Relaxed structures: amorphous Ge38Sb23Se39

A learned potential made each cell by melting and quenching, and DFT then relaxed it at 0 K.

A cell of the glass, with its volume free (Ge37Sb22Se38), relaxed in r2SCAN+rVV10:
97
Lattice="14.0344 0 0 0 14.0344 0 0 0 14.0344" pbc="T T T"
Sb 1.734 5.63 0.002
Sb 12.954 6.24 0.031
Ge 1.762 2.922 0.097
Se 9.714 3.663 0.509
Ge 4.173 2.516 0.575
Ge 8.66 10.628 0.761
Sb 12.956 9.225 1.03
Ge 12.552 0.923 1.137
Sb 8.044 6.819 1.095
Se 6.807 9.139 1.101
Sb 12.642 12.257 1.142
Se 8.745 0.183 1.191
Se 4.545 4.652 1.841
Ge 10.37 1.815 1.852
Ge 0.55 1.888 2.042
Sb 1.422 12.149 1.998
Sb 2.315 8.558 2.266
Se 4.541 1.093 2.501
Sb 9.729 12.26 2.589
Se 9.862 7.517 2.812
Se 12.834 5.34 3.109
Ge 4.896 8.715 3.441
Se 4.381 11.11 3.352
Ge 5.838 3.001 3.553
Ge 2.739 4.578 3.57
Ge 0.405 3.635 3.699
Sb 6.725 12.205 3.71
Sb 1.871 0.307 3.789
Sb 12.601 9.332 3.894
Se 10.084 2.508 4.125
Se 6.956 5.944 4.237
Ge 2.096 6.838 4.175
Sb 1.226 10.399 4.24
Ge 13.69 7.016 4.611
Ge 8.621 7.552 4.916
Ge 8.917 0.53 5.037
Ge 7.616 9.909 4.992
Se 13.705 13.736 5.258
Se 4.127 3.788 5.367
Se 3.687 7.698 5.748
Se 9.934 10.731 5.672
Se 6.76 1.562 6.095
Ge 13.832 3.513 6.129
Ge 5.387 5.898 6.101
Sb 5.737 13.152 6.244
Ge 11.328 4.071 6.31
Ge 10.594 8.035 6.724
Ge 0.294 1.263 6.943
Se 6.275 9.775 6.997
Ge 13.596 6.689 7.066
Se 9.781 0.499 7.435
Se 1.254 5.022 7.377
Se 2.597 1.137 7.583
Se 13.724 9.04 7.622
Ge 7.367 11.731 7.852
Sb 2.87 12.618 7.899
Se 11.604 5.881 8.067
Ge 11.184 2.395 8.217
Sb 9.954 11.109 8.246
Ge 7.466 0.965 8.529
Se 8.221 5.33 8.646
Ge 6.01 6.474 8.604
Se 9.425 8.634 8.785
Se 13.065 1.072 8.922
Se 4.74 4.277 9.047
Se 3.327 9.135 9.095
Se 0.586 12.163 9.101
Ge 7.132 3.384 9.442
Ge 1.041 9.838 9.474
Ge 6.47 11.994 10.074
Ge 4.275 13.034 10.169
Ge 9.918 2.623 10.371
Se 4.487 1.292 10.849
Se 11.053 4.662 11.126
Sb 1.622 5.741 11.156
Ge 3.32 7.887 11.169
Sb 13.074 7.081 11.272
Se 7.969 13.38 11.341
Se 6.611 10.064 11.495
Ge 4.595 4.614 11.557
Se 5.454 6.921 11.617
Se 10.878 0.724 11.699
Se 10.78 10.58 11.744
Sb 1.154 1.808 11.764
Se 7.013 3.795 11.891
Sb 0.241 9.609 12.105
Sb 12.823 12.194 12.17
Ge 3.418 12.151 12.277
Sb 6.137 1.375 12.908
Ge 12.706 1.723 12.861
Ge 7.254 11.761 13.038
Se 9.572 7.276 13.06
Se 1.602 13.55 13.068
Sb 2.897 9.642 13.157
Ge 11.731 3.964 13.278
Ge 10.517 9.34 13.79
Se 5.161 12.74 13.933

A cell of the glass, with its volume free (Ge39Sb24Se40), relaxed in r2SCAN+rVV10:
103
Lattice="14.2882 0 0 0 14.2882 0 0 0 14.2882" pbc="T T T"
Sb 0.266 5.044 0.123
Se 10.597 12.176 0.554
Se 8.185 1.208 0.698
Sb 12.554 8.608 0.772
Se 2.842 1.663 0.883
Ge 9.501 5.04 0.913
Ge 12.992 12.129 0.875
Se 8.588 8.883 1.137
Ge 3.374 4.033 1.17
Se 5.765 4.011 1.301
Ge 2.286 8.671 1.427
Ge 0.162 1.469 1.713
Se 4.508 7.919 2.058
Sb 4.104 12.529 2.117
Ge 9.124 2.921 2.219
Sb 0.522 6.86 2.34
Se 11.083 6.058 2.358
Ge 12.664 4.083 2.514
Sb 6.254 10.579 2.563
Se 11.228 1.987 2.746
Ge 2.118 10.838 2.654
Ge 14.246 12.036 3.009
Ge 2.362 5.168 3.202
Sb 8.218 12.773 3.217
Se 7.633 6.512 3.6
Se 0.337 14.285 3.667
Se 11.223 9.789 3.807
Se 4.633 1.177 4.028
Ge 4.275 6.495 4.014
Se 7.999 2.819 4.33
Ge 6.128 4.841 4.603
Ge 4.932 13.203 4.72
Se 13.154 4.797 4.841
Sb 1.11 3.487 4.855
Ge 13.189 10.814 4.942
Ge 9.397 11.079 4.859
Ge 2.27 10.146 5.035
Se 0.261 8.808 5.13
Se 5.812 10.133 5.228
Ge 11.433 7.679 5.26
Ge 8.985 7.25 5.41
Ge 3.966 8.467 5.635
Se 7.234 13.399 5.568
Ge 10.045 3.374 5.713
Sb 4.359 2.602 6.134
Ge 8.021 9.452 6.202
Se 10.73 12.68 6.157
Se 1.8 11.692 6.848
Ge 3.823 12.978 6.879
Sb 13.135 1.751 7.007
Sb 6.278 5.649 7.206
Sb 2.169 4.612 7.286
Sb 9.102 5.49 7.374
Se 10.882 9.063 7.433
Ge 12.425 11.146 7.358
Se 9.056 1.693 7.467
Se 2.973 0.802 7.612
Ge 9.009 13.407 7.89
Sb 0.909 7.204 8.006
Se 3.888 8.232 8.021
Se 12.738 6.068 8.245
Ge 13.262 13.563 8.336
Sb 6.202 3.059 8.43
Ge 0.472 3.04 8.631
Sb 7.722 10.585 8.622
Ge 11.105 1.734 8.692
Ge 5.206 11.867 8.658
Ge 11.811 8.023 9.584
Se 11.032 13.79 9.656
Sb 5.932 14.212 9.717
Sb 6.999 7.998 9.761
Sb 3.296 10.33 9.755
Se 13.919 9.473 9.953
Se 4.321 3.597 10.197
Ge 1.532 1.52 10.308
Se 10.92 3.423 10.336
Se 1.69 6.27 10.379
Sb 13.528 4.599 10.455
Se 0.29 13.713 10.498
Ge 3.92 1.333 10.932
Ge 5.447 9.622 11.201
Sb 9.253 7.391 11.589
Ge 0.629 8.098 11.679
Se 7.515 13.506 11.651
Se 9.822 9.92 11.86
Ge 13.018 0.758 12.142
Se 7.509 3.456 12.102
Se 0.445 2.57 12.274
Se 2.527 11.519 12.399
Sb 9.696 2.099 12.557
Sb 12.842 6.813 12.833
Se 4.646 8.161 12.89
Sb 6.652 11.378 12.901
Ge 2.472 9.167 13.221
Ge 4.316 0.844 13.356
Se 2.776 5.232 13.493
Se 11.078 3.982 13.681
Se 13.842 10.456 13.728
Ge 4.346 12.528 13.679
Ge 6.311 2.359 13.93
Sb 7.718 6.836 14.101
Ge 10.394 9.842 14.161
Se 14.212 13.982 14.201

A cell of the glass, with its volume free (Ge37Sb22Se38), relaxed in r2SCAN+rVV10:
97
Lattice="14.0285 0 0 0 14.0285 0 0 0 14.0285" pbc="T T T"
Ge 2.662 2.003 0.083
Se 3.969 5.266 0.061
Se 7.492 6.828 0.185
Se 0.501 9.785 0.274
Ge 3.685 7.552 0.552
Ge 8.18 11.181 0.781
Sb 8.978 3.379 1.142
Se 7.522 13.553 1.233
Se 3.321 11.394 1.528
Se 4.237 0.797 1.559
Sb 1.498 3.915 1.684
Se 6.273 10.021 1.735
Sb 13.358 1.935 1.851
Se 11.428 9.181 2.046
Sb 1.052 12.482 2.408
Ge 6.143 2.594 2.522
Sb 11.276 6.101 2.473
Se 10.863 12.806 2.726
Se 3.167 7.563 2.897
Ge 9.604 10.581 2.893
Sb 11.097 3.101 3.159
Se 13.697 6.522 3.286
Ge 2.924 9.882 3.281
Se 4.969 4.566 3.402
Sb 2.961 0.238 3.79
Ge 9.144 0.188 3.929
Se 0.853 10.611 4.195
Se 7.326 12.22 4.545
Se 6.313 1.578 4.809
Ge 12.397 12.729 4.772
Sb 2.482 3.06 5.027
Sb 9.638 7.387 5.05
Se 4.52 10.226 5.013
Ge 4.86 12.618 5.003
Sb 8.468 4.705 5.092
Sb 13.354 4.788 5.171
Ge 5.089 3.476 5.585
Se 11.616 10.511 5.76
Se 1.858 5.538 5.945
Sb 5.421 7.359 5.915
Se 10.602 13.982 6.174
Se 0.673 1.67 6.326
Ge 7.755 8.565 6.549
Ge 7.832 11.04 6.583
Ge 6.476 5.115 6.831
Sb 10.396 3.642 6.96
Sb 11.581 6.296 6.966
Ge 10.152 11.793 7.113
Se 0.586 8.441 7.192
Se 4.553 13.091 7.32
Se 0.135 12.567 7.388
Sb 2.48 10.123 7.783
Sb 7.847 0.625 8.249
Ge 6.146 11.543 8.311
Ge 1.807 5.634 8.446
Sb 4.072 7.74 8.409
Ge 12.538 8.947 8.406
Sb 1.378 0.54 8.577
Se 5.825 2.159 8.809
Se 2.945 3.489 8.787
Se 8.111 8.425 8.924
Ge 13.053 11.277 9.081
Ge 6.767 4.352 9.152
Ge 9.195 3.892 9.32
Se 10.75 11.988 9.422
Ge 5.96 9.306 9.482
Se 13.249 1.221 9.844
Sb 13.277 5.136 9.782
Se 7.082 12.904 9.98
Sb 9.663 1.474 10.298
Ge 13.343 7.728 10.524
Ge 2.14 10.318 10.513
Ge 10.666 5.029 10.879
Sb 5.476 5.792 11.024
Ge 3.347 4.15 11.091
Se 9.997 7.295 11.243
Se 1.782 7.889 11.152
Se 0.2 11.615 11.166
Ge 0.929 4.277 11.722
Ge 5.868 9.858 11.922
Se 3.868 11.314 11.866
Se 7.722 1.553 12.019
Ge 0.076 1.923 11.955
Se 4.215 2.242 12.29
Se 7.978 10.948 12.401
Ge 11.935 7.717 12.559
Se 1.328 0.231 13.165
Ge 10.686 3.985 13.153
Se 11.009 0 13.302
Ge 6.383 4.738 13.429
Ge 12.21 2.086 13.473
Ge 1.455 7.739 13.583
Sb 11.995 10.09 13.733
Ge 0.47 5.436 13.816
Ge 8.937 0.964 13.988
Ge 12.113 5.772 14.026
Ge 5.867 8.501 14.002

A cell of the glass, with its volume free (Ge39Sb24Se40), relaxed in r2SCAN+rVV10:
103
Lattice="14.28 0 0 0 14.28 0 0 0 14.28" pbc="T T T"
Se 6.966 8.869 0.44
Ge 1.654 12.143 0.424
Se 0.501 5.376 0.536
Se 12.99 0.758 0.551
Ge 9.197 8.034 0.74
Se 6.024 3.744 0.937
Sb 11.879 10.776 1.044
Sb 8.026 12.436 1.311
Sb 8.419 1.047 1.377
Sb 3.144 6.522 1.622
Ge 0.545 13.984 1.597
Ge 8.7 4.33 1.908
Ge 4.477 0.534 2.056
Ge 5.699 7.579 2.097
Sb 1.975 10.064 2.073
Se 12.869 8.628 2.166
Ge 11.643 13.948 2.403
Ge 5.611 12.656 2.485
Sb 14.014 4.133 2.783
Se 10.853 5.514 2.779
Ge 2.217 0.977 2.851
Ge 10.395 8.054 3.103
Ge 6.406 1.505 3.244
Ge 7.132 5.902 3.242
Se 13.639 12.624 3.197
Se 2.167 3.325 3.291
Ge 4.201 10.823 3.291
Se 11.913 1.717 3.753
Sb 9.079 12.769 4.016
Se 5.307 8.897 4.11
Sb 0.156 6.627 4.322
Se 5.119 5.144 4.368
Se 6.511 13.651 4.606
Se 8.432 10.395 4.862
Se 8.348 7.004 5.042
Ge 2.346 14.215 5.018
Ge 5.567 2.94 5.135
Ge 10.182 5.44 5.11
Se 9.367 3.203 5.264
Se 11.882 10.95 5.253
Ge 3.189 11.914 5.266
Se 1.422 10.272 5.62
Ge 12.771 1.137 5.848
Se 1.78 5.591 6.037
Ge 0.208 13.691 6.072
Sb 12.206 6.824 6.236
Se 14.038 3.095 6.42
Sb 3.442 1.911 6.537
Ge 7.439 3.245 6.729
Ge 10.02 10.535 6.66
Ge 13.812 11.362 6.803
Se 10.984 0.246 7.105
Sb 2.503 7.682 7.385
Se 5.796 10.439 7.522
Ge 4.234 12.22 7.466
Sb 7.683 0.757 7.618
Ge 12.788 4.667 7.706
Ge 5.064 0.244 7.841
Sb 6.047 6.958 7.777
Se 1.311 0.19 8.202
Se 10.225 8.729 8.198
Se 7.721 5.039 8.319
Se 9.099 12.098 8.255
Se 10.851 3.554 8.57
Se 3.861 5.762 8.709
Se 0.358 7.881 8.894
Sb 2.207 11.685 9.226
Ge 12.057 14.065 9.199
Sb 13.936 1.621 9.636
Ge 14.032 5.656 9.616
Sb 12.725 11.501 9.699
Se 6.856 7.913 10.05
Sb 5.912 10.299 10.097
Sb 9.969 10.533 10.133
Ge 4.712 0.534 10.228
Ge 8.161 1.04 10.253
Se 3.415 9.634 10.367
Se 4.982 2.891 10.625
Ge 10.72 4.353 10.817
Se 1.405 4.507 10.816
Ge 10.487 0.553 10.954
Se 12.14 6.287 11.02
Ge 2.907 6.569 11.015
Ge 2.738 13.51 11.095
Se 6.67 13.69 11.206
Ge 7.19 2.865 11.567
Sb 8.288 5.333 11.582
Sb 0.537 0.462 12.096
Se 11.445 2.477 12.143
Ge 13.038 12.665 12.053
Se 4.924 5.807 12.316
Sb 0.494 8.709 12.646
Se 10.682 13.186 12.671
Sb 3.904 12.587 13.281
Se 10.559 9.315 13.471
Ge 13.974 11.056 13.647
Se 2.703 2.644 13.681
Ge 6.635 1.867 13.777
Ge 4.367 0.89 13.968
Sb 3.067 8.707 14.027
Se 9.347 5.696 14.073
Ge 4.038 4.633 14.17
Sb 12.898 7.097 14.203

A cell of the glass, with its volume free (Ge37Sb22Se38), relaxed in r2SCAN+rVV10:
97
Lattice="13.8831 0 0 0 13.8831 0 0 0 13.8831" pbc="T T T"
Se 9.399 8.121 0.186
Se 6.187 5.476 0.307
Ge 8.644 3.609 0.437
Se 10.475 1.743 0.66
Ge 6.181 2.884 0.676
Se 7.094 0.096 0.803
Ge 3.483 3.191 1.245
Ge 1.506 9.656 1.23
Sb 11.572 9.721 1.419
Se 0.029 11.576 1.421
Ge 7.497 8.591 1.658
Sb 3.994 10.543 1.943
Se 1.555 1.77 1.975
Se 9.599 5.221 2.1
Ge 7.24 6.161 2.324
Sb 3.358 13.595 2.388
Se 3.069 5.197 2.487
Sb 12.337 7.281 2.749
Se 10.118 13.057 2.819
Sb 1.162 8.048 3.395
Ge 1.062 12.425 3.411
Ge 10.246 10.753 3.486
Se 7.981 2.367 3.571
Ge 10.411 3.292 3.771
Sb 4.675 8.485 3.838
Sb 7.765 13.498 3.874
Se 13.191 0.131 3.967
Sb 7.564 10.005 3.957
Ge 0.838 1.94 4.288
Se 13.542 3.972 4.541
Se 4.573 2.187 4.749
Ge 3.845 4.61 4.713
Ge 0.799 10.347 4.752
Sb 6.364 5.966 4.923
Sb 8.736 7.783 5.395
Sb 12.021 10.502 5.48
Se 5.126 12.482 5.53
Sb 11.854 7.631 5.599
Ge 7.665 3.628 5.71
Ge 2.631 1.378 5.936
Ge 1.507 5.049 5.869
Se 9.976 4.172 6.066
Se 8.697 12.918 6.333
Ge 4.605 9.348 6.38
Ge 2.969 12.847 6.592
Sb 0.726 7.495 6.832
Ge 6.279 1.886 7.035
Sb 2.108 10.213 7.032
Sb 12.114 1.498 7.093
Se 4.335 7.059 7.249
Se 13.633 13.249 7.395
Ge 8.548 9.147 7.67
Ge 6.325 12.981 7.689
Ge 6.368 10.364 7.883
Ge 10.609 10.6 7.857
Ge 9.812 0.421 8.053
Ge 2.814 2.446 8.19
Se 1.268 4.253 8.164
Se 4.97 3.452 8.379
Se 3.733 13.017 8.909
Se 8.265 1.937 9.134
Se 10.859 6.284 9.248
Ge 12.432 9.843 9.349
Sb 12.532 3.241 9.394
Ge 5.395 7.182 9.373
Sb 0.485 11.716 9.417
Se 10.199 12.418 9.447
Se 7.447 5.992 9.483
Sb 13.331 7.317 9.613
Ge 9.039 7.769 9.682
Ge 2.305 0.813 9.982
Se 5.501 9.467 10.013
Se 4.015 5.849 10.75
Se 1.713 8.94 10.809
Se 11.581 1.358 10.987
Se 6.619 12.775 11.054
Sb 0.565 4.562 11.264
Ge 7.802 0.994 11.429
Ge 11.474 9.975 11.594
Sb 0.205 13.324 11.806
Ge 3.823 1.398 11.918
Sb 8.836 9.482 11.865
Se 5.973 2.624 11.981
Se 9.306 4.382 12.119
Ge 3.576 7.701 12.213
Se 2.387 11.829 12.345
Ge 11.163 3.011 12.605
Se 12.363 7.894 12.642
Se 2.547 3.238 12.805
Se 11.907 11.96 12.787
Ge 0.756 8.522 12.978
Ge 5.923 12.356 13.33
Ge 9.238 13.73 13.342
Se 12.921 4.368 13.36
Se 1.822 6.449 13.514
Ge 3.673 13.39 13.571
Sb 5.724 9.607 13.735

A cell of the glass, with its volume free (Ge39Sb24Se40), relaxed in r2SCAN+rVV10:
103
Lattice="14.2829 0 0 0 14.2829 0 0 0 14.2829" pbc="T T T"
Sb 1.639 10.433 0.115
Sb 2.558 7.664 0.312
Ge 8.319 5.455 0.406
Se 8.609 7.881 0.484
Se 11.858 9.719 0.591
Se 5.298 8.79 0.686
Sb 9.203 1.847 0.753
Se 14.279 7.006 0.835
Ge 2.95 2.718 0.944
Ge 6.64 1.171 1.004
Se 13.384 2.478 1.259
Ge 5.35 3.327 1.288
Se 11.693 13.152 1.271
Se 2.905 0.355 1.371
Ge 1.049 3.453 2.322
Ge 9.011 4.059 2.269
Se 4.579 11.953 2.538
Ge 9.995 0.035 2.567
Se 3.15 6.626 2.708
Ge 0.787 5.898 2.755
Ge 6.257 13.749 2.82
Sb 11.507 4.537 2.97
Sb 5.748 9.667 3.177
Sb 13.903 10.28 3.324
Se 5.244 4.045 3.539
Se 8.346 12.818 3.501
Ge 2.798 0.377 3.832
Se 7.842 7.072 3.885
Ge 7.507 4.639 4.095
Sb 11.911 0.82 4.342
Se 1.426 2.372 4.391
Sb 11.511 7.195 4.433
Ge 3.6 8.298 4.528
Se 14.163 12.636 4.491
Se 5.195 0.738 4.556
Sb 11.338 10.239 4.639
Ge 14.168 6.802 4.849
Ge 10.939 3.126 5.131
Sb 1.108 9.085 5.498
Ge 2.235 12.726 5.502
Sb 4.821 6.288 5.991
Sb 8.431 3.154 6.231
Ge 7.261 7.471 6.231
Ge 7.483 10.161 6.278
Ge 12.468 11.973 6.257
Se 11.131 13.932 6.549
Sb 0.762 4.981 6.605
Ge 12.458 4.159 6.809
Ge 5.069 12.889 6.794
Se 7.471 13.448 6.804
Ge 11.015 6.204 6.852
Se 1.227 0.024 7.099
Ge 8.657 5.629 7.261
Sb 3.237 1.719 7.362
Se 5.203 10.351 7.44
Se 5.803 3.441 8.111
Se 9.092 10.352 8.184
Se 0.224 6.747 8.444
Se 11.441 7.997 8.358
Ge 9.852 1.963 8.518
Ge 4.382 6.984 8.451
Se 13.192 11.436 8.46
Ge 8.345 12.501 8.797
Se 12.118 3.059 8.941
Se 4.456 14.265 8.88
Ge 2.204 7.911 9.036
Ge 6.602 1.44 9.42
Sb 1.864 3.228 9.433
Sb 6.244 8.664 9.404
Ge 8.84 5.449 9.727
Sb 2.11 10.536 9.716
Ge 10.123 14.003 9.71
Ge 13.847 1.335 9.817
Ge 12.593 13.389 9.795
Sb 4.365 4.723 9.933
Ge 10.879 6.783 10.332
Se 8.876 3.159 10.406
Se 6.619 12.148 10.496
Se 7.131 6.416 11.14
Ge 3.06 1.743 11.342
Sb 4.176 9.314 11.351
Se 12.793 6 11.497
Sb 2.385 7.051 11.545
Se 10.205 8.793 11.591
Se 2.492 13.734 11.716
Sb 5.574 2.492 11.788
Se 12.658 2.004 11.926
Sb 0.498 9.385 11.883
Se 13.288 12.313 11.893
Se 9.567 0.085 12.062
Ge 7.77 8.631 12.414
Ge 7.647 13.031 12.433
Se 9.671 4.671 12.944
Se 1.873 3.099 13.074
Se 5.787 0.097 13.271
Ge 0.787 13.337 13.419
Ge 14.278 1.449 13.54
Sb 10.786 11.732 13.559
Ge 11.899 5.484 13.754
Ge 10.895 7.843 13.784
Sb 4.438 11.008 13.799
Se 8.062 11.468 14.141
Se 5.98 5.168 14.178
